Relaxed structures from a DFT study of an O vacancy holding one H in amorphous In-Ga oxide (In:Ga = 2:1)

They can include metastable forms and reference structures, such as a clean host or a free molecule. Learned potentials proposed many of the starting structures, and made any amorphous part.

A periodic cell (Ga24HIn48O107, charge +1), relaxed in r2SCAN:
180
Lattice="13.2815 0 0 0 13.2815 0 0 0 13.2815" pbc="T T T"
O 12.77 9.188 0.12
Ga 7.083 12.017 0.143
O 3.237 0.611 0.155
In 8.573 1.513 0.208
O 8.276 4.947 0.173
O 10.129 8.375 0.189
In 0.204 11.135 0.203
Ga 1.714 1.687 0.251
O 5.448 3.901 0.26
In 9.967 6.216 0.304
O 8.829 12.697 0.303
In 12.005 0.751 0.391
In 3.666 11.968 0.356
In 4.881 1.865 0.497
Ga 12.647 4.161 0.633
In 3.29 4.903 0.585
O 7.024 7.684 0.603
In 3.352 8.648 0.569
O 0.021 2.4 0.748
O 4.447 6.679 0.724
O 2.206 10.636 0.891
O 10.444 1.79 1.183
O 2.859 2.913 1.204
O 5.52 12.099 1.171
Ga 6.981 4.308 1.3
O 12.376 6.8 1.442
In 8.524 8.79 1.54
O 11.702 12.314 1.56
O 7.708 10.748 1.671
O 7.683 2.636 1.76
In 11.81 8.791 1.933
O 4.779 9.25 1.91
In 9.58 11.841 2.135
O 11.799 4.256 2.308
O 2.128 8.124 2.299
O 9.79 6.693 2.389
In 5.648 7.354 2.389
O 5.103 1.469 2.535
O 2.578 5.136 2.503
O 13.221 10.445 2.505
O 6.679 5.467 2.701
O 10.084 9.755 2.686
In 5.822 10.801 2.795
In 10.817 2.584 3.006
In 1.992 10.122 2.951
Ga 2.711 3.301 3.139
O 8.887 0.25 3.201
In 7.049 1.222 3.188
In 11.689 6.067 3.32
Ga 12.42 11.942 3.308
O 2.347 1.34 3.404
Ga 2.606 6.73 3.393
O 7.323 8.239 3.379
O 3.631 11.433 3.58
In 4.029 0.176 3.744
In 8.317 6.331 3.811
H 9.304 4.642 4.032
O 4.353 6.945 4.006
O 11.983 8.057 3.991
O 6.239 12.656 3.99
O 12.295 1.541 4.059
O 1.173 3.398 4.22
O 10.776 11.762 4.152
O 4.179 3.711 4.301
O 0.538 12.559 4.328
Ga 0.848 1.401 4.451
O 1.323 6.512 4.706
O 5.851 10.119 4.791
O 9.997 2.317 4.932
O 6.912 2.431 4.878
In 10.61 9.573 4.866
O 1.91 9.754 4.992
In 9.685 0.071 5.086
O 12.237 5.178 5.203
In 5.093 5.447 5.245
Ga 7.387 8.95 5.175
Ga 0.815 4.804 5.304
O 9.077 7.825 5.29
Ga 5.13 2.539 5.367
In 8.457 3.69 5.502
O 7.208 5.505 5.538
In 0.317 8.223 5.522
O 8.261 10.625 5.493
Ga 6.742 11.81 5.547
O 12.666 10.111 5.625
In 3.807 10.66 5.649
O 4.461 0.89 5.674
Ga 0.787 11.254 5.693
Ga 11.857 1.926 5.9
O 0.446 1.507 6.289
O 11.077 0.394 6.54
O 8.159 12.893 6.542
O 2.247 11.958 6.596
O 5.096 3.668 6.835
Ga 11.503 5.687 6.835
O 3.816 6.031 6.796
O 11.946 7.528 6.838
O 6.837 8.217 6.809
O 9.751 5.078 6.897
O 4.154 9.152 6.941
O 10.355 10.044 6.921
O 5.393 11.709 6.863
O 1.284 4.445 7.042
In 8.32 6.731 7.11
O 11.667 3.257 7.223
O 1.436 7.92 7.35
Ga 8.933 11.13 7.307
Ga 3.245 7.666 7.381
O 8.345 2.861 7.501
In 4.726 0.228 7.719
In 1.304 0.223 7.759
In 3.251 4.291 7.875
Ga 11.016 8.732 7.958
O 3.011 1.367 8.099
Ga 10.002 3.48 8.131
In 5.877 9.629 8.065
O 13.102 11.973 8.071
In 8.361 0.772 8.387
In 11.512 0.003 8.52
O 6.266 1.422 8.533
In 0.096 3.396 8.5
In 6.504 3.603 8.46
O 9.659 7.627 8.55
O 7.683 10.584 8.528
O 12.252 5.539 8.568
O 7.3 5.622 8.61
O 9.745 12.197 8.711
In 0.167 7.243 8.834
O 10.24 1.679 9.006
O 3.984 7.555 9.107
O 13.217 1.253 9.192
O 12.364 9.054 9.194
O 2.056 3.456 9.42
O 4.75 4.542 9.402
In 5.685 6.52 9.515
O 4.882 10.473 9.632
In 0.3 10.77 9.682
O 9.931 4.198 9.836
O 4.386 13.14 9.915
O 2.177 10.015 9.984
O 6.646 8.404 10.086
In 2.991 1.547 10.206
O 1.471 6.443 10.197
O 1.711 12.742 10.237
O 7.891 0.064 10.313
In 8.637 7.976 10.319
In 8.447 11.377 10.346
Ga 3.395 11.506 10.274
O 12.673 3.802 10.543
O 6.77 3.277 10.606
In 11.345 5.554 10.641
In 2.788 8.09 10.669
In 6.162 1.064 10.776
O 9.639 9.73 10.786
In 10.934 2.485 10.871
Ga 0.392 0.569 11.095
In 1.443 4.479 11.15
Ga 5.563 9.91 11.247
Ga 5.06 4.091 11.316
O 12.222 7.31 11.333
In 8.286 4.47 11.397
O 9.381 6.356 11.377
O 4.515 2.255 11.462
O 6.159 5.769 11.472
O 12.573 11.007 11.487
O 11.87 0.773 11.563
O 1.503 2.029 11.66
O 3.402 4.851 11.83
In 11.38 9.225 11.77
O 9.188 2.596 11.902
O 7.004 10.898 11.907
O 4.044 10.975 11.939
O 4.695 8.404 11.979
O 1.981 7.99 12.53
Ga 5.788 7.053 12.718
O 11.319 4.807 12.759
O 6.552 0.741 12.879
In 0.221 7.108 13.015
O 0.629 13.175 13.085
O 0.875 5.052 13.152

A periodic cell (Ga24HIn48O107, charge +1), relaxed in HSE06:
180
Lattice="13.2815 0 0 0 13.2815 0 0 0 13.2815" pbc="T T T"
O 12.736 9.205 0.134
Ga 7.077 12.027 0.134
O 3.236 0.618 0.178
In 8.592 1.513 0.22
Ga 1.719 1.705 0.243
O 8.256 4.921 0.151
O 10.102 8.349 0.207
In 0.213 11.124 0.186
O 5.434 3.878 0.288
In 9.906 6.214 0.299
In 3.658 11.976 0.334
O 8.815 12.708 0.322
In 12.01 0.752 0.394
In 4.896 1.843 0.499
Ga 12.647 4.172 0.621
In 3.347 4.879 0.599
O 7.042 7.675 0.591
In 3.358 8.633 0.584
O 0.017 2.403 0.721
O 4.459 6.679 0.721
O 2.214 10.643 0.886
O 5.508 12.077 1.148
O 10.453 1.766 1.227
O 2.851 2.913 1.22
Ga 6.979 4.29 1.301
O 12.472 6.847 1.503
In 8.509 8.815 1.535
O 11.689 12.324 1.565
O 7.665 2.611 1.746
O 7.706 10.756 1.673
O 4.81 9.24 1.89
In 11.821 8.796 1.955
In 9.575 11.846 2.139
O 11.839 4.263 2.311
O 2.171 8.145 2.32
O 9.82 6.633 2.395
In 5.665 7.349 2.382
O 5.112 1.437 2.527
O 2.598 5.14 2.494
O 13.232 10.453 2.499
O 6.712 5.477 2.677
O 10.088 9.757 2.678
In 5.811 10.806 2.786
In 1.998 10.135 2.942
In 10.866 2.606 3.016
O 8.853 0.209 3.227
In 7.048 1.217 3.198
Ga 2.722 3.311 3.151
In 11.715 6.075 3.313
Ga 12.418 11.942 3.294
O 2.368 1.353 3.445
Ga 2.619 6.729 3.391
O 7.337 8.234 3.365
O 3.625 11.442 3.593
In 4.036 0.178 3.758
In 8.329 6.334 3.806
O 4.372 6.922 3.99
O 11.972 8.068 4.009
O 6.225 12.652 3.99
O 12.323 1.583 4.084
H 9.307 4.639 4.05
O 10.781 11.762 4.152
O 1.207 3.413 4.253
O 4.206 3.722 4.295
O 0.528 12.563 4.314
Ga 0.868 1.421 4.478
O 1.332 6.523 4.704
O 5.846 10.118 4.774
O 9.999 2.313 4.91
O 6.913 2.438 4.871
In 10.625 9.582 4.861
O 1.916 9.761 4.975
In 9.693 0.075 5.083
O 12.248 5.193 5.203
Ga 7.385 8.95 5.167
Ga 0.823 4.823 5.319
In 5.094 5.454 5.256
O 9.06 7.818 5.285
Ga 5.136 2.55 5.37
In 8.459 3.686 5.495
O 7.202 5.499 5.523
In 0.32 8.228 5.522
O 8.243 10.625 5.503
Ga 6.735 11.805 5.54
O 12.68 10.111 5.635
O 4.475 0.902 5.676
In 3.804 10.656 5.654
Ga 0.8 11.254 5.654
Ga 11.87 1.924 5.914
O 0.451 1.488 6.306
O 11.075 0.399 6.536
O 8.171 12.892 6.537
O 2.226 11.949 6.598
O 5.08 3.667 6.843
Ga 11.502 5.682 6.836
O 3.817 6.034 6.798
O 11.955 7.516 6.833
O 6.833 8.227 6.802
O 9.751 5.082 6.903
O 10.347 10.03 6.905
O 5.382 11.722 6.85
O 4.155 9.157 6.952
O 1.281 4.45 7.057
In 8.304 6.731 7.095
O 11.67 3.256 7.231
O 1.442 7.903 7.339
Ga 8.932 11.125 7.299
Ga 3.252 7.669 7.394
O 8.344 2.869 7.494
In 4.726 0.242 7.713
In 1.292 0.203 7.779
In 3.247 4.305 7.881
Ga 11.014 8.717 7.939
O 2.996 1.339 8.11
Ga 9.998 3.487 8.127
In 5.883 9.634 8.061
O 13.086 11.983 8.134
In 8.353 0.77 8.37
In 11.498 0.002 8.512
O 6.268 1.431 8.522
In 0.095 3.395 8.514
In 6.498 3.609 8.452
O 9.633 7.643 8.527
O 7.681 10.585 8.52
O 12.242 5.546 8.577
O 7.262 5.627 8.574
O 9.744 12.186 8.705
In 0.172 7.227 8.807
O 10.225 1.669 8.994
O 3.957 7.527 9.13
O 13.2 1.26 9.193
O 12.369 9.022 9.167
O 2.052 3.47 9.424
O 4.746 4.543 9.396
In 5.679 6.523 9.524
O 4.87 10.452 9.625
In 0.272 10.731 9.687
O 9.946 4.184 9.841
O 4.399 13.137 9.893
O 2.161 10.027 9.989
O 6.651 8.387 10.083
In 2.992 1.539 10.201
O 1.44 6.475 10.221
O 1.728 12.767 10.237
O 7.874 0.05 10.278
In 8.637 7.969 10.304
In 8.44 11.369 10.328
Ga 3.392 11.515 10.255
O 6.776 3.288 10.594
O 12.666 3.806 10.55
In 11.346 5.55 10.666
In 2.772 8.112 10.68
In 6.164 1.06 10.761
In 10.939 2.463 10.844
O 9.616 9.721 10.809
Ga 0.397 0.571 11.096
In 1.445 4.502 11.147
Ga 5.55 9.929 11.249
Ga 5.047 4.087 11.292
O 4.527 2.247 11.435
In 8.302 4.437 11.391
O 9.355 6.339 11.355
O 12.181 7.315 11.37
O 6.119 5.771 11.473
O 12.566 10.971 11.486
O 11.879 0.782 11.574
O 1.514 2.017 11.655
In 11.346 9.218 11.805
O 9.222 2.584 11.918
O 3.392 4.814 11.85
O 6.999 10.912 11.893
O 4.043 11.007 11.918
O 4.694 8.425 11.988
O 1.975 8.012 12.543
Ga 5.79 7.068 12.712
O 11.302 4.848 12.787
O 6.555 0.741 12.862
In 0.212 7.121 13.018
O 0.847 5.067 13.123
O 0.618 13.159 13.082

A periodic cell (Ga24HIn48O107, charge -1), relaxed in r2SCAN:
180
Lattice="13.2815 0 0 0 13.2815 0 0 0 13.2815" pbc="T T T"
O 5.247 3.837 0.02
In 8.52 1.327 0.108
O 3.323 0.652 0.175
O 10.138 8.449 0.151
O 12.803 9.172 0.161
Ga 7.039 11.89 0.162
Ga 1.743 1.664 0.29
O 8.466 4.874 0.323
In 10.092 6.255 0.305
In 0.212 11.125 0.266
In 3.656 11.992 0.327
O 8.803 12.541 0.276
In 12.003 0.768 0.495
In 5.034 1.877 0.598
In 3.355 4.827 0.555
O 7.068 7.617 0.638
In 3.422 8.596 0.627
Ga 12.67 4.153 0.684
O 0.031 2.392 0.772
O 4.495 6.613 0.785
O 2.233 10.633 0.932
O 10.329 1.662 1.188
O 5.493 11.992 1.206
O 2.808 2.897 1.262
O 12.262 6.762 1.401
O 7.279 2.359 1.495
In 8.559 8.73 1.588
O 11.687 12.264 1.578
O 7.691 10.675 1.728
Ga 7.958 4.087 1.9
In 11.794 8.758 1.955
O 4.841 9.116 1.991
In 9.551 11.811 2.161
O 11.83 4.254 2.341
O 9.727 6.874 2.318
O 2.154 8.087 2.333
In 5.776 7.191 2.416
O 2.623 5.133 2.484
O 13.212 10.411 2.549
O 4.988 1.405 2.642
O 10.104 9.753 2.73
O 6.952 5.368 2.847
In 5.8 10.725 2.844
In 10.404 2.795 2.937
In 1.979 10.073 2.969
Ga 2.684 3.307 3.141
O 8.822 0.208 3.235
In 6.965 1.133 3.213
Ga 12.374 11.908 3.327
O 2.226 1.332 3.423
In 11.579 6.016 3.391
Ga 2.682 6.694 3.409
O 7.339 8.215 3.463
O 3.596 11.378 3.621
In 3.87 0.132 3.793
In 8.473 6.41 3.946
O 12.118 1.688 4.018
O 4.444 6.853 4.018
O 11.983 8.005 4.008
O 6.185 12.591 4.025
O 1.143 3.455 4.2
O 10.739 11.757 4.195
Ga 0.676 1.521 4.379
O 4.127 3.698 4.355
H 9.932 5.329 4.434
O 0.445 12.567 4.364
O 1.434 6.518 4.763
O 6.858 2.406 4.87
In 10.611 9.569 4.913
O 5.814 10.077 4.853
O 1.88 9.721 5.018
In 9.67 0.098 5.103
O 9.896 2.359 5.075
Ga 7.363 8.946 5.235
Ga 0.868 4.827 5.348
O 12.329 5.245 5.304
In 5.135 5.395 5.315
Ga 5.076 2.495 5.375
O 9.093 7.921 5.412
In 0.302 8.167 5.542
In 8.374 3.651 5.609
O 7.274 5.466 5.615
O 12.647 10.063 5.639
O 8.221 10.624 5.55
Ga 6.714 11.798 5.589
O 4.41 0.848 5.693
In 3.781 10.612 5.681
Ga 0.751 11.229 5.678
Ga 11.745 2.011 5.874
O 0.362 1.585 6.241
O 11.075 0.42 6.546
O 2.216 11.951 6.566
O 8.139 12.902 6.572
O 3.844 6.004 6.841
O 6.806 8.165 6.847
O 5.109 3.624 6.859
Ga 11.499 5.684 6.893
O 11.919 7.547 6.903
O 5.363 11.671 6.899
O 9.744 5.079 6.999
O 4.122 9.122 6.996
O 10.358 10.083 6.973
O 1.323 4.417 7.074
In 8.327 6.726 7.203
O 11.637 3.281 7.275
Ga 8.918 11.151 7.334
Ga 3.232 7.622 7.432
O 1.422 7.874 7.378
In 1.226 0.256 7.633
O 8.315 2.847 7.603
In 4.672 0.188 7.729
In 3.266 4.261 7.922
Ga 10.992 8.762 8.018
O 2.946 1.326 8.075
In 5.876 9.601 8.082
O 13.093 11.97 8.07
Ga 9.984 3.483 8.211
In 8.35 0.763 8.435
In 11.506 0.021 8.523
O 6.227 1.364 8.54
In 0.091 3.373 8.506
In 6.482 3.565 8.549
O 7.663 10.591 8.547
O 7.273 5.595 8.636
O 12.255 5.553 8.619
O 9.65 7.642 8.626
O 9.735 12.212 8.74
In 0.135 7.279 8.881
O 10.237 1.674 9.064
O 13.23 1.23 9.19
O 3.964 7.495 9.159
O 12.352 9.094 9.248
O 2.035 3.429 9.441
O 4.749 4.521 9.441
In 5.682 6.482 9.585
O 4.872 10.369 9.669
In 0.312 10.818 9.725
O 9.911 4.187 9.914
O 4.304 13.027 9.863
O 2.158 9.956 10.001
O 6.664 8.373 10.109
In 2.885 1.461 10.175
O 7.858 0.03 10.343
O 1.401 6.458 10.26
Ga 3.395 11.405 10.297
In 8.649 7.957 10.423
In 8.438 11.354 10.375
O 1.651 12.671 10.361
O 12.672 3.774 10.544
O 6.763 3.215 10.659
In 11.341 5.533 10.672
In 2.785 8.024 10.733
In 6.08 0.986 10.759
O 9.665 9.732 10.764
In 10.937 2.488 10.944
Ga 0.366 0.524 11.184
In 1.418 4.457 11.172
O 4.443 2.175 11.285
Ga 5.578 9.797 11.265
Ga 5.002 4.001 11.387
O 12.184 7.301 11.387
O 6.243 5.727 11.501
O 9.365 6.321 11.451
O 12.585 11.021 11.542
O 11.864 0.762 11.636
In 8.228 4.426 11.553
O 1.477 1.994 11.697
O 3.354 4.946 11.77
In 11.396 9.248 11.801
O 9.159 2.54 11.921
O 7.01 10.781 11.924
O 4.723 8.305 12.021
O 4.051 10.895 11.971
O 2.003 7.998 12.602
O 6.481 0.547 12.821
O 11.35 4.736 12.755
Ga 5.828 6.946 12.781
In 0.236 7.095 13.042
O 0.872 5.048 13.177
O 0.645 13.169 13.189

A periodic cell (Ga24HIn48O107, charge -1), relaxed in HSE06:
180
Lattice="13.2815 0 0 0 13.2815 0 0 0 13.2815" pbc="T T T"
O 5.23 3.784 0.006
In 8.536 1.341 0.138
O 10.122 8.431 0.147
O 3.322 0.65 0.203
O 12.786 9.18 0.165
Ga 7.043 11.895 0.152
Ga 1.745 1.673 0.286
O 8.463 4.858 0.319
In 10.059 6.257 0.299
In 0.221 11.116 0.254
In 3.66 11.99 0.303
O 8.788 12.561 0.304
In 12.003 0.773 0.503
In 5.053 1.844 0.609
In 3.385 4.802 0.564
O 7.08 7.617 0.64
In 3.434 8.565 0.638
O 0.025 2.396 0.747
Ga 12.668 4.163 0.68
O 4.516 6.595 0.787
O 2.242 10.64 0.92
O 10.34 1.652 1.22
O 5.492 11.971 1.182
O 2.788 2.899 1.28
O 12.31 6.792 1.433
O 7.29 2.351 1.515
In 8.564 8.732 1.593
O 11.666 12.273 1.583
O 7.698 10.669 1.729
Ga 8.001 4.079 1.923
In 11.803 8.76 1.962
O 4.862 9.107 1.978
In 9.543 11.812 2.168
O 11.852 4.269 2.344
O 9.741 6.869 2.313
O 2.191 8.1 2.347
In 5.795 7.181 2.415
O 2.645 5.139 2.478
O 13.222 10.419 2.53
O 4.997 1.38 2.639
O 10.116 9.754 2.721
O 6.991 5.382 2.836
In 5.799 10.725 2.829
In 10.393 2.844 2.934
In 1.985 10.083 2.949
In 6.966 1.134 3.231
Ga 2.693 3.321 3.153
O 8.796 0.174 3.262
Ga 12.364 11.903 3.31
In 11.595 6.028 3.384
Ga 2.696 6.694 3.411
O 2.236 1.353 3.468
O 7.348 8.21 3.46
O 3.583 11.395 3.627
In 3.867 0.141 3.804
In 8.49 6.415 3.943
O 12.128 1.743 4.036
O 4.463 6.829 4.009
O 11.984 8.013 4.015
O 6.176 12.588 4.019
O 1.168 3.483 4.227
O 10.738 11.751 4.194
O 0.43 12.56 4.341
Ga 0.678 1.571 4.397
O 4.15 3.706 4.356
H 9.951 5.353 4.448
O 1.443 6.53 4.762
O 5.803 10.079 4.834
O 6.85 2.408 4.876
In 10.628 9.562 4.907
O 1.884 9.721 4.988
In 9.678 0.1 5.101
O 9.887 2.356 5.083
Ga 7.359 8.947 5.227
O 12.337 5.266 5.312
In 5.135 5.397 5.331
Ga 5.074 2.504 5.391
Ga 0.871 4.851 5.369
O 9.083 7.924 5.407
In 0.308 8.169 5.546
In 8.367 3.643 5.608
O 7.273 5.452 5.606
O 12.659 10.057 5.643
O 8.195 10.625 5.56
Ga 0.759 11.222 5.626
Ga 6.702 11.795 5.576
O 4.418 0.854 5.696
In 3.772 10.609 5.672
Ga 11.737 2.021 5.879
O 0.356 1.579 6.251
O 11.079 0.421 6.536
O 2.189 11.937 6.557
O 8.149 12.902 6.564
O 3.842 6.012 6.844
O 6.802 8.177 6.841
O 5.087 3.628 6.875
Ga 11.496 5.688 6.899
O 11.925 7.546 6.9
O 5.351 11.679 6.885
O 9.742 5.089 7.005
O 4.116 9.132 6.997
O 10.35 10.074 6.954
O 1.321 4.422 7.091
In 8.315 6.731 7.193
O 11.634 3.286 7.285
Ga 8.915 11.146 7.323
Ga 3.239 7.63 7.448
O 1.428 7.86 7.376
In 1.2 0.235 7.628
O 8.305 2.861 7.606
In 4.667 0.193 7.727
In 3.26 4.293 7.943
Ga 10.997 8.761 8.003
O 2.918 1.276 8.084
In 5.875 9.62 8.058
O 13.075 11.979 8.121
Ga 9.976 3.493 8.208
In 8.336 0.762 8.415
In 11.49 0.021 8.508
O 6.221 1.37 8.528
In 0.091 3.36 8.513
O 7.661 10.584 8.535
In 6.473 3.575 8.551
O 7.238 5.608 8.607
O 12.241 5.571 8.633
O 9.63 7.668 8.604
O 9.731 12.204 8.728
In 0.137 7.275 8.871
O 10.217 1.664 9.047
O 13.208 1.236 9.179
O 3.956 7.479 9.18
O 12.363 9.083 9.226
O 2.031 3.432 9.442
O 4.748 4.531 9.446
In 5.686 6.487 9.609
O 4.877 10.331 9.664
In 0.306 10.809 9.739
O 4.304 13.005 9.839
O 9.924 4.171 9.921
O 2.155 9.961 10.005
O 6.681 8.354 10.148
In 2.874 1.439 10.165
O 7.835 0.009 10.301
O 1.392 6.479 10.267
Ga 3.412 11.391 10.28
In 8.665 7.953 10.415
In 8.432 11.343 10.351
O 1.641 12.675 10.376
O 12.666 3.772 10.545
In 6.088 0.985 10.747
O 6.773 3.223 10.65
In 11.345 5.522 10.69
In 2.776 8.037 10.741
O 9.656 9.731 10.782
In 10.931 2.463 10.914
Ga 0.364 0.52 11.197
O 4.45 2.159 11.224
In 1.415 4.472 11.165
Ga 5.591 9.789 11.265
Ga 4.993 3.983 11.38
O 9.351 6.307 11.433
O 12.163 7.304 11.401
O 6.224 5.717 11.514
O 12.585 10.994 11.545
O 11.868 0.774 11.648
In 8.236 4.404 11.564
O 1.488 1.973 11.694
O 3.342 4.907 11.79
In 11.381 9.243 11.82
O 9.179 2.526 11.934
O 7.014 10.796 11.909
O 4.726 8.311 12.036
O 4.069 10.911 11.951
O 2.006 7.994 12.613
O 6.488 0.558 12.808
O 11.343 4.776 12.773
Ga 5.84 6.953 12.783
In 0.226 7.102 13.04
O 0.847 5.06 13.151
O 0.628 13.159 13.199

A periodic cell (Ga24HIn48O107, charge +1), relaxed in r2SCAN:
180
Lattice="13.2815 0 0 0 13.2815 0 0 0 13.2815" pbc="T T T"
O 3.229 0.595 0.094
O 12.754 9.175 0.13
Ga 7.082 11.994 0.148
In 8.557 1.501 0.209
O 8.261 4.887 0.176
O 10.13 8.314 0.228
In 0.196 11.129 0.235
Ga 1.694 1.66 0.257
O 5.433 3.881 0.278
In 9.932 6.166 0.347
O 8.819 12.682 0.31
In 11.987 0.741 0.403
In 3.663 11.96 0.362
In 4.863 1.847 0.476
In 3.307 4.877 0.592
O 7.044 7.62 0.622
In 3.36 8.633 0.595
Ga 12.662 4.159 0.658
O 4.447 6.655 0.745
O 0.006 2.39 0.757
O 2.202 10.634 0.909
O 10.422 1.779 1.185
O 2.839 2.891 1.197
O 5.522 12.087 1.176
Ga 6.966 4.271 1.319
O 12.414 6.792 1.49
In 8.516 8.748 1.575
O 11.687 12.301 1.57
O 7.699 10.71 1.677
O 7.655 2.592 1.78
O 4.808 9.205 1.916
In 11.802 8.767 1.952
In 9.568 11.804 2.137
O 11.838 4.247 2.345
O 2.109 8.115 2.3
O 9.789 6.573 2.449
In 5.661 7.303 2.417
O 5.04 1.425 2.512
O 2.533 5.123 2.489
O 13.201 10.435 2.508
O 6.672 5.409 2.736
O 10.075 9.72 2.709
In 5.807 10.777 2.794
In 10.819 2.583 2.999
In 1.961 10.104 2.961
In 6.98 1.135 3.145
Ga 2.668 3.289 3.123
O 8.817 0.175 3.205
Ga 12.404 11.932 3.32
O 2.3 1.325 3.372
In 11.706 6.057 3.36
Ga 2.579 6.714 3.388
O 7.346 8.159 3.405
O 3.603 11.401 3.57
In 3.966 0.149 3.739
In 8.332 6.22 3.898
O 4.319 6.928 4.002
O 11.986 8.047 4.03
O 6.162 12.62 4.003
O 12.277 1.518 4.059
O 1.142 3.385 4.219
O 10.763 11.746 4.158
O 4.118 3.708 4.304
O 0.53 12.548 4.331
Ga 0.824 1.383 4.448
O 1.325 6.507 4.734
O 5.837 10.091 4.788
O 6.773 2.252 4.897
O 9.971 2.286 4.901
In 10.607 9.554 4.893
O 1.893 9.745 5.005
In 9.668 0.056 5.072
Ga 7.377 8.933 5.167
In 8.266 3.589 5.267
Ga 0.836 4.788 5.318
O 12.257 5.203 5.278
In 5.026 5.454 5.28
O 9.067 7.833 5.345
Ga 5.005 2.506 5.377
O 8.245 10.614 5.493
Ga 6.727 11.789 5.543
O 7.109 5.538 5.64
In 0.333 8.236 5.565
O 12.655 10.12 5.629
In 3.79 10.652 5.638
O 4.317 0.863 5.683
Ga 0.773 11.256 5.708
Ga 11.837 1.916 5.899
H 9.826 5.018 6.008
O 0.422 1.5 6.288
O 11.043 0.398 6.549
O 8.143 12.876 6.539
O 2.24 11.956 6.596
O 5.038 3.645 6.839
O 3.755 6.039 6.83
O 6.79 8.26 6.821
Ga 11.711 5.791 6.941
O 11.984 7.618 6.916
O 10.351 10.065 6.941
O 5.38 11.703 6.866
O 9.894 5.279 6.958
O 4.109 9.167 6.955
O 1.267 4.404 7.056
O 11.647 3.26 7.23
In 8.265 6.818 7.159
Ga 8.908 11.123 7.31
O 8.355 2.927 7.405
Ga 3.219 7.68 7.43
O 1.41 7.929 7.426
In 1.292 0.224 7.75
In 4.701 0.226 7.717
In 3.228 4.3 7.91
Ga 11.002 8.786 8.021
O 2.988 1.357 8.128
Ga 10.001 3.386 8.132
In 5.84 9.672 8.05
O 13.107 11.964 8.071
In 8.329 0.757 8.361
In 6.512 3.624 8.414
O 6.26 1.43 8.497
In 0.092 3.368 8.524
O 7.671 10.572 8.541
In 11.498 13.252 8.513
O 7.335 5.637 8.65
O 9.649 7.663 8.594
O 12.346 5.577 8.656
O 9.732 12.181 8.72
O 10.199 1.645 9.006
In 0.177 7.34 9.001
O 4.029 7.597 9.126
O 13.189 1.236 9.195
O 12.326 9.127 9.287
O 2.047 3.447 9.446
O 4.763 4.564 9.392
In 5.707 6.534 9.54
O 4.9 10.462 9.662
In 0.333 10.823 9.726
O 9.941 4.188 9.797
O 4.379 13.127 9.917
O 2.192 10.009 9.998
In 2.975 1.523 10.23
O 1.551 6.44 10.218
O 6.669 8.397 10.17
O 7.869 0.053 10.29
Ga 3.419 11.487 10.299
O 1.692 12.725 10.267
In 8.656 7.971 10.392
In 8.446 11.369 10.353
O 6.769 3.267 10.566
O 12.658 3.771 10.564
In 11.348 5.524 10.684
In 2.837 8.095 10.709
In 6.161 1.069 10.763
O 9.646 9.735 10.838
In 10.922 2.46 10.872
Ga 0.373 0.557 11.114
In 1.445 4.479 11.166
Ga 5.054 4.086 11.288
O 12.28 7.293 11.306
Ga 5.595 9.87 11.262
O 4.516 2.255 11.446
In 8.272 4.454 11.385
O 9.395 6.318 11.399
O 6.164 5.743 11.486
O 12.59 11.025 11.525
O 11.851 0.75 11.572
O 1.482 2.018 11.667
O 3.409 4.837 11.835
In 11.415 9.22 11.757
O 9.176 2.583 11.894
O 7.017 10.883 11.916
O 4.704 8.38 12.009
O 4.061 10.944 11.962
O 1.977 8.015 12.549
Ga 5.792 7.02 12.742
O 11.324 4.805 12.794
O 6.545 0.733 12.87
In 0.234 7.107 13.052
O 0.617 13.177 13.115
O 0.876 5.048 13.157
